Crystal record: Y2Ga2Se (R-3m)

The starting structure is a guess, made by putting other elements into another crystal's structure, and relaxing or resizing it with learned potentials.

Method
The geometry is from r2SCAN (our DFT code, 500 eV cutoff) under symmetry constraints. Values from PBEsol (our DFT code) follow a separate relaxation.

Computing times, on virtual CPUs of a shared AMD EPYC server
Method | k-points | One run
r2SCAN (our DFT code) | 10×10×10 | 50 s on 1 CPU
PBEsol (our DFT code) | 10×10×10 | 38 s on 1 CPU
r2SCAN+SOC (our DFT code) | 10×10×10 | 48 s on 2 CPUs
TM (VASP) | 10×10×10 | not given
HSE06 (our DFT code) | 8×8×8 | 45 s on 6 CPUs
HSE12 (our DFT code) | 8×8×8 | 39 s on 6 CPUs
One run is the wall time to compute the 5-atom cell from scratch, at fixed geometry with those k-points, plus any analysis of its bands, orbitals and charges, which differs between methods.

The plasma energy is the unscreened one, from the bands' slopes on the Fermi surface, which was sampled on a fine grid of its own, and not on the k-mesh. It is not the plasmon's energy, which is shifted by transitions between bands. Among metals that have been measured, Drude fits to optical data mostly come within 10% of such values for simple and noble metals. They are up to about 40% lower for transition metals and their compounds, and lower still for strongly correlated ones. The mean over directions is a root mean square. The resistivity is only the part that phonons cause in a perfect, ordered crystal, by the Boltzmann equation with harmonic phonons and no thermal expansion. In tests, half of 74 compounds measured 1.1 to 2 times r2SCAN's value, or 1.2 to 2.1 times PBEsol's, in part from their defects. A quarter measured more, carbides often several times as much, and a few about a third less than was computed. The mean over directions is the inverse of the mean conductivity, and is near a polycrystal's value.

Structure
data_Y2Ga2Se
_symmetry_space_group_name_H-M 'R-3m'
_symmetry_Int_Tables_number 166
_cell_length_a 4.111
_cell_length_b 4.111
_cell_length_c 22.871
_cell_angle_alpha 90
_cell_angle_beta 90
_cell_angle_gamma 120
loop_
_atom_site_label
_atom_site_fract_x
_atom_site_fract_y
_atom_site_fract_z
Ga1 0 0 0.1798
Se1 0 0 0
Y1 0 0 0.4099

Properties
Property | Method and value
Formation energy (eV/atom) | r2SCAN gives −1.352, PBEsol gives −1.227
Volume per atom (Å³) | r2SCAN gives 22.31, PBEsol gives 21.44
Resistivity from phonons at 300 K (mean over directions), in μΩ cm | r2SCAN gives 31.8, PBEsol gives 40.7
Drude plasma energy (mean over directions), in eV | r2SCAN gives 2.84, PBEsol gives 2.97

It has no band gap in r2SCAN, and the states at the Fermi level are mainly Y d and Ga p. It has none in HSE06 or HSE12 either.

Stability
At 0 K, r2SCAN finds no imaginary vibration in a supercell of 320 atoms.